Relaxed point defects in CuAl2 (I4/mcm)

Each is one defect in a periodic cell, named by the atoms that it adds and removes. Nearby atoms may have rearranged, and its site needn't be the most stable one. Unless it was free, the lattice is the bulk crystal's, which may come from another functional.

One interstitial F atom (Al64Cu32F), relaxed in r2SCAN with the lattice free:
97
Lattice="0.0004 -11.9754 0 5.9875 5.9875 9.7289 -0.0009 23.9508 19.4577" pbc="T T T"
Cu 0.006 -5.999 1.202
Cu 0.03 -0.015 1.242
Al 0.96 -3.953 2.398
Al 0.97 2.025 2.433
Cu 0.014 -0.006 3.663
Al 2.02 -5.013 4.75
Al 0.983 3.959 4.802
Al 0.968 -2.037 4.862
Al 2.054 0.951 4.864
Cu 2.986 -3.005 6.066
Cu 0.008 -0.004 6.082
Cu 3.021 2.987 6.066
Cu 0.011 5.997 6.066
Al 4.258 -4.742 7.297
Al 2.042 -0.969 7.297
Al 3.965 0.952 7.297
Al 0.966 2 7.297
Al 1.749 4.724 7.297
F 3.003 5.979 7.297
Al 0.922 8.06 7.297
Cu 2.986 -3.005 8.528
Cu 0.008 -0.004 8.512
Cu 3.021 2.987 8.528
Cu 0.011 5.997 8.528
Al 3.953 -0.969 9.73
Al 2.054 0.951 9.73
Al 5.039 2.019 9.732
Al 0.967 9.938 9.732
Al 5.024 -3.977 9.792
Al 0.983 3.959 9.792
Al 3.987 4.996 9.844
Al 2.02 6.962 9.844
Cu 0.013 11.969 10.931
Cu 3.009 2.965 10.971
Cu 2.997 8.993 10.971
Al 3.954 0.941 12.161
Al 5.047 3.935 12.196
Al 2.047 5.022 12.19
Al 3.96 6.936 12.19
Al 0.959 8.023 12.196
Al 5.037 9.933 12.161
Al 2.053 11.016 12.161
Al 0.969 14 12.161
Cu 5.977 -0.003 13.352
Cu 3.001 2.981 13.392
Cu 0.005 5.976 13.392
Cu 3.006 8.977 13.392
Cu 0.029 11.961 13.352
Al 5.032 2.027 14.591
Al 3.957 5.025 14.6
Al 2.05 6.932 14.6
Al 5.051 8.026 14.596
Al 0.975 9.931 14.591
Al 3.963 11.017 14.593
Al 2.043 12.916 14.593
Al 0.955 15.907 14.596
Cu 3.008 8.971 15.811
Cu 0.007 11.949 15.795
Cu 2.998 14.962 15.811
Cu 0.01 17.949 15.811
Al 3.956 6.931 17.026
Al 5.012 9.929 17.026
Al 2.042 11.005 17.026
Al 3.964 12.928 17.026
Al 0.994 14.004 17.026
Al 5.015 15.942 17.026
Al 2.05 17.002 17.026
Al 0.991 19.966 17.026
Cu 3.008 8.971 18.241
Cu 2.998 14.962 18.241
Cu 0.01 17.949 18.241
Cu 0.007 11.949 18.256
Al 5.051 8.026 19.455
Al 3.963 11.017 19.459
Al 2.043 12.916 19.459
Al 5.031 14.002 19.461
Al 0.955 15.907 19.455
Al 3.956 17.001 19.451
Al 2.049 18.908 19.451
Al 0.974 21.906 19.461
Cu 5.977 11.972 20.699
Cu 3 14.956 20.66
Cu 3.006 20.952 20.66
Al 3.953 12.917 21.89
Al 5.047 15.91 21.856
Al 2.046 16.997 21.862
Al 3.96 18.911 21.862
Al 5.036 21.908 21.89
Al 2.052 22.992 21.89
Cu 3.009 14.94 23.081
Cu 2.997 20.968 23.081
Al 3.986 16.971 24.208
Al 5.039 13.995 24.32
Al 5.023 19.974 24.26
Al 3.952 22.982 24.322
Al 5.04 21.933 26.755
Al 5.084 27.848 26.755

One interstitial N atom (Al64Cu32N), relaxed in r2SCAN with the lattice free:
97
Lattice="0 -12.0092 0 -6.0046 6.0046 9.6311 -24.0184 0 19.2623" pbc="T T T"
Al -2.044 -11.054 2.402
Al -2.048 -5.049 2.395
Cu -3.001 -9.006 3.595
Cu -2.999 -3.006 3.595
Al -5.037 -8.049 4.808
Al -3.957 -5.054 4.816
Al -5.032 -2.033 4.805
Al -3.95 0.949 4.79
Cu -6.024 -6.012 6.026
Cu -5.998 -0.012 6.003
Al -6.863 -8.148 7.171
Al -5.036 -3.954 7.222
Al -6.952 -2.037 7.222
Al -8.032 0.931 7.191
Al -4.986 1.985 7.209
Al -7.944 -4.945 7.274
Cu -9.004 -9.113 8.421
N -9.004 -6.006 8.421
Cu -5.897 -6.006 8.421
Cu -9.004 -2.899 8.421
Cu -5.995 -0.002 8.421
Al -7.944 -7.067 9.568
Al -10.065 -4.945 9.568
Al -11.057 -2.037 9.62
Al -6.952 2.034 9.62
Al -11.146 -8.148 9.671
Al -6.863 -3.864 9.671
Al -8.032 -0.934 9.651
Al -9.977 0.931 9.651
Cu -11.985 -6.012 10.816
Cu -8.999 -3.026 10.816
Cu -12.011 -0.012 10.839
Cu -9.01 3.023 10.816
Al -12.972 -8.049 12.034
Al -9.961 -6.962 12.034
Al -14.052 -5.054 12.026
Al -11.065 -3.946 12.048
Al -12.977 -2.033 12.037
Al -9.957 -0.959 12.026
Al -11.047 2.036 12.034
Al -14.059 0.949 12.052
Cu -15.008 -9.006 13.247
Cu -12.009 -6.005 13.226
Cu -15.01 -3.006 13.247
Cu -12.004 0 13.247
Al -17.052 -8.043 14.439
Al -14.057 -6.964 14.447
Al -15.961 -5.049 14.447
Al -12.966 -3.969 14.439
Al -17.07 -2.062 14.425
Al -14.053 -0.958 14.44
Al -15.965 0.955 14.44
Al -12.949 2.059 14.425
Cu -18.016 -5.996 15.634
Cu -15.003 -2.982 15.658
Cu -17.989 0.004 15.658
Cu -15.015 2.979 15.658
Al -20.081 -11.038 16.822
Al -19.027 -7.993 16.84
Al -15.982 -6.938 16.822
Al -20.067 -5.059 16.835
Al -17.151 2.14 16.802
Al -17.062 -3.97 16.853
Al -18.978 -2.054 16.853
Al -16.07 -1.062 16.905
Cu -21.014 -9.001 18.052
Cu -18.019 -6.006 18.052
Cu -21.014 -3.011 18.052
Cu -18.116 -0.002 18.052
Al -23 -7.993 19.264
Al -20.067 -6.953 19.27
Al -21.961 -5.059 19.27
Al -19.027 -4.02 19.264
Al -23.05 -2.054 19.251
Al -20.081 -0.974 19.282
Al -21.946 0.971 19.282
Al -18.978 2.051 19.251
Cu -24.038 0.004 20.447
Cu -24.011 -5.996 20.47
Cu -21.024 -3.008 20.47
Cu -21.004 3.005 20.47
Al -24.976 -8.043 21.665
Al -23.046 -3.974 21.669
Al -24.958 -2.062 21.679
Al -21.971 -0.954 21.657
Al -23.051 2.041 21.665
Al -21.964 5.053 21.683
Cu -24.019 -6.007 22.878
Cu -24.013 -0.003 22.857
Al -26.061 -6.958 24.078
Al -24.981 -3.963 24.07
Al -26.068 -0.952 24.052
Al -24.986 2.03 24.067
Cu -27.028 -2.999 25.265
Cu -27.008 2.996 25.265
Al -27.965 -0.948 26.466
Al -27.95 5.03 26.454

One interstitial C atom (Al64CCu32), relaxed in r2SCAN with the lattice free:
97
Lattice="0 -11.9984 0 -5.9992 5.9992 9.6562 -23.9968 0 19.3124" pbc="T T T"
Al -2.045 -5.065 2.412
Al -2.052 0.932 2.405
Cu -3.013 -9.019 3.613
Cu -2.993 -3.015 3.613
Al -5.043 -8.062 4.827
Al -3.942 -5.05 4.801
Al -4.997 -2.012 4.814
Al -3.951 0.93 4.817
Cu -5.938 -6.017 6.029
Cu -6.002 -0.018 6.029
Al -5.043 -3.972 7.23
Al -6.957 -2.058 7.23
Al -4.997 1.977 7.243
Al -6.885 -8.134 7.284
Al -7.955 -4.97 7.307
Al -8.034 0.922 7.257
Cu -8.994 -9.013 8.447
Cu -6.006 -6.025 8.447
Cu -9.01 -3.022 8.447
Cu -6 -0.028 8.445
Al -8.05 -0.976 9.646
Al -9.954 0.94 9.646
Al -11.068 -8.083 9.7
Al -8.043 -6.976 9.666
Al -9.96 -5.059 9.666
Al -6.936 -3.951 9.7
Al -11.043 -2.052 9.651
Al -6.961 2.016 9.651
Cu -12.007 -6.016 10.862
Cu -9.003 -3.012 10.862
Cu -11.996 -0.016 10.852
Cu -9 2.976 10.862
Al -14.043 -11.058 12.048
Al -12.935 -2.084 12.014
Al -12.96 -8.051 12.063
Al -14.049 -5.059 12.068
Al -11.033 -3.986 12.072
Al -9.96 -0.97 12.068
Al -11.036 2.023 12.063
Al -9.952 5.031 12.061
Cu -14.993 -9.021 13.267
Cu -11.999 -6.007 13.269
Cu -15.009 -3.013 13.267
Cu -12.006 -0.01 13.267
Al -17.118 -2.134 14.429
Al -13.954 -1.065 14.407
Al -16.048 1.029 14.407
Al -12.885 2.099 14.429
Al -17.046 -8.057 14.483
Al -14.034 -6.957 14.457
Al -15.969 -5.078 14.457
Al -12.956 -3.977 14.483
Cu -18.001 -6.017 15.685
Cu -15.001 -3.082 15.685
Cu -18.065 -0.018 15.685
C -15.001 -0.018 15.685
Cu -15.001 3.046 15.685
Al -19.006 -8.012 16.9
Al -20.052 -5.069 16.897
Al -17.046 -3.977 16.887
Al -18.96 -2.063 16.887
Al -20.061 0.95 16.913
Al -17.118 2.099 16.941
Al -15.969 5.042 16.913
Al -16.048 -1.065 16.963
Cu -21.01 -9.014 18.101
Cu -18.003 -6.007 18.101
Cu -20.99 -3.02 18.101
Cu -17.997 -0.01 18.103
Al -23.031 -8.048 19.298
Al -20.05 -6.967 19.309
Al -21.951 -5.067 19.309
Al -18.97 -3.986 19.298
Al -23.035 -2.059 19.307
Al -20.042 -0.97 19.302
Al -21.958 0.934 19.302
Al -18.966 2.023 19.307
Cu -24.005 -6.019 20.508
Cu -20.999 -3.012 20.508
Cu -23.994 -0.019 20.518
Cu -21.002 2.976 20.508
Al -24.965 -8.058 21.719
Al -21.959 -6.976 21.704
Al -23.066 -3.951 21.67
Al -24.969 -2.049 21.728
Al -21.952 -0.976 21.724
Al -23.041 2.016 21.719
Cu -23.996 -6.025 22.923
Cu -24.002 -0.028 22.925
Al -26.06 -6.985 24.114
Al -24.959 -3.972 24.14
Al -26.052 -0.966 24.129
Al -25.005 1.977 24.127
Cu -26.999 -3.017 25.341
Cu -26.999 2.982 25.341
Al -27.947 -0.966 26.553
Al -27.939 5.014 26.569

One interstitial B atom (Al64BCu32), relaxed in r2SCAN with the lattice free:
97
Lattice="-0.0072 -11.9561 0.0258 5.9607 5.9607 9.7036 -0.0275 23.8702 19.4072" pbc="T T T"
Cu 0.009 -0.01 1.256
Al 0.953 -3.956 2.408
Al 0.953 2.035 2.452
Cu -0.004 -5.979 3.676
Cu 0.012 0.009 3.686
Al 2.012 -5.003 4.809
Al 0.94 -2.029 4.847
Al 2.029 0.982 4.886
Al 0.961 3.951 4.89
Cu 2.967 -2.918 6.004
Cu -0.002 -0.005 6.097
Cu 2.978 3.036 6.103
Cu 0.045 5.968 6.103
Al 4.02 -4.938 6.734
Al 0.889 -3.909 7.267
Al 2.024 -1.001 7.313
Al 3.923 0.938 7.29
Al 0.943 2.019 7.318
Al 2.132 5.123 7.384
Cu 2.996 -3.18 8.479
Cu -0.012 -0.035 8.508
Cu 2.974 2.96 8.52
B 3.518 6.508 8.594
Al 3.941 -1.053 9.703
Al 2.038 0.89 9.707
Al 5.011 2 9.724
Al 0.9 3.89 9.714
Al 0.965 9.88 9.688
Al 4.983 -3.975 9.798
Al 3.959 4.892 9.884
Al 1.902 6.95 9.884
Cu 5.951 -0.036 10.939
Cu -0.009 11.919 10.888
Cu 2.958 2.942 10.95
Cu 2.961 8.961 10.96
Al 0.949 2.001 12.11
Al 2.033 10.988 12.125
Al 3.932 0.928 12.172
Al 5.034 3.908 12.214
Al 2.023 5.013 12.18
Al 3.941 6.932 12.21
Al 0.918 8.024 12.214
Al 5.005 9.904 12.155
Cu -0.003 11.934 13.297
Cu 2.98 2.972 13.372
Cu -0.019 5.971 13.372
Cu 2.979 8.963 13.389
Al 2.052 12.883 14.522
Al 4.993 1.996 14.606
Al 3.921 5.007 14.587
Al 2.017 6.911 14.587
Al 5.008 7.998 14.598
Al 0.941 9.891 14.551
Al 3.952 10.981 14.589
Al 0.995 15.935 14.566
Cu 0.052 11.918 15.708
Cu 2.965 8.949 15.8
Cu 2.965 14.917 15.777
Cu -0.022 17.904 15.777
Al 3.902 6.893 17.001
Al 4.989 9.894 17.021
Al 1.969 10.975 17.017
Al 3.908 12.874 16.993
Al 0.932 13.955 16.96
Al 4.962 15.892 16.987
Al 2.011 16.95 17.013
Al 0.952 19.901 16.987
Cu 2.936 8.939 18.211
Cu 5.93 11.925 18.224
Cu 2.945 14.902 18.211
Al 4.958 7.949 19.412
Al 3.86 10.99 19.411
Al 1.917 12.893 19.407
Al 4.97 13.962 19.428
Al 0.908 15.847 19.418
Al 3.9 16.943 19.41
Al 2.004 18.84 19.41
Al 0.901 21.865 19.392
Cu 2.934 14.903 20.642
Cu 2.94 20.891 20.592
Cu 5.912 11.909 20.654
Al 4.971 9.9 21.813
Al 4.974 15.865 21.815
Al 3.9 18.84 21.799
Al 2.01 22.933 21.829
Al 3.898 12.883 21.875
Al 1.994 16.933 21.863
Cu 2.955 20.898 23
Cu 2.951 14.908 23.084
Al 5.104 20.043 24.039
Al 3.927 16.924 24.216
Al 3.904 22.952 24.226
Al 4.966 13.945 24.31
Al 5.022 15.801 26.674
Al 4.976 21.832 26.664
Cu 5.751 17.908 27.886
Cu 5.924 23.846 27.915
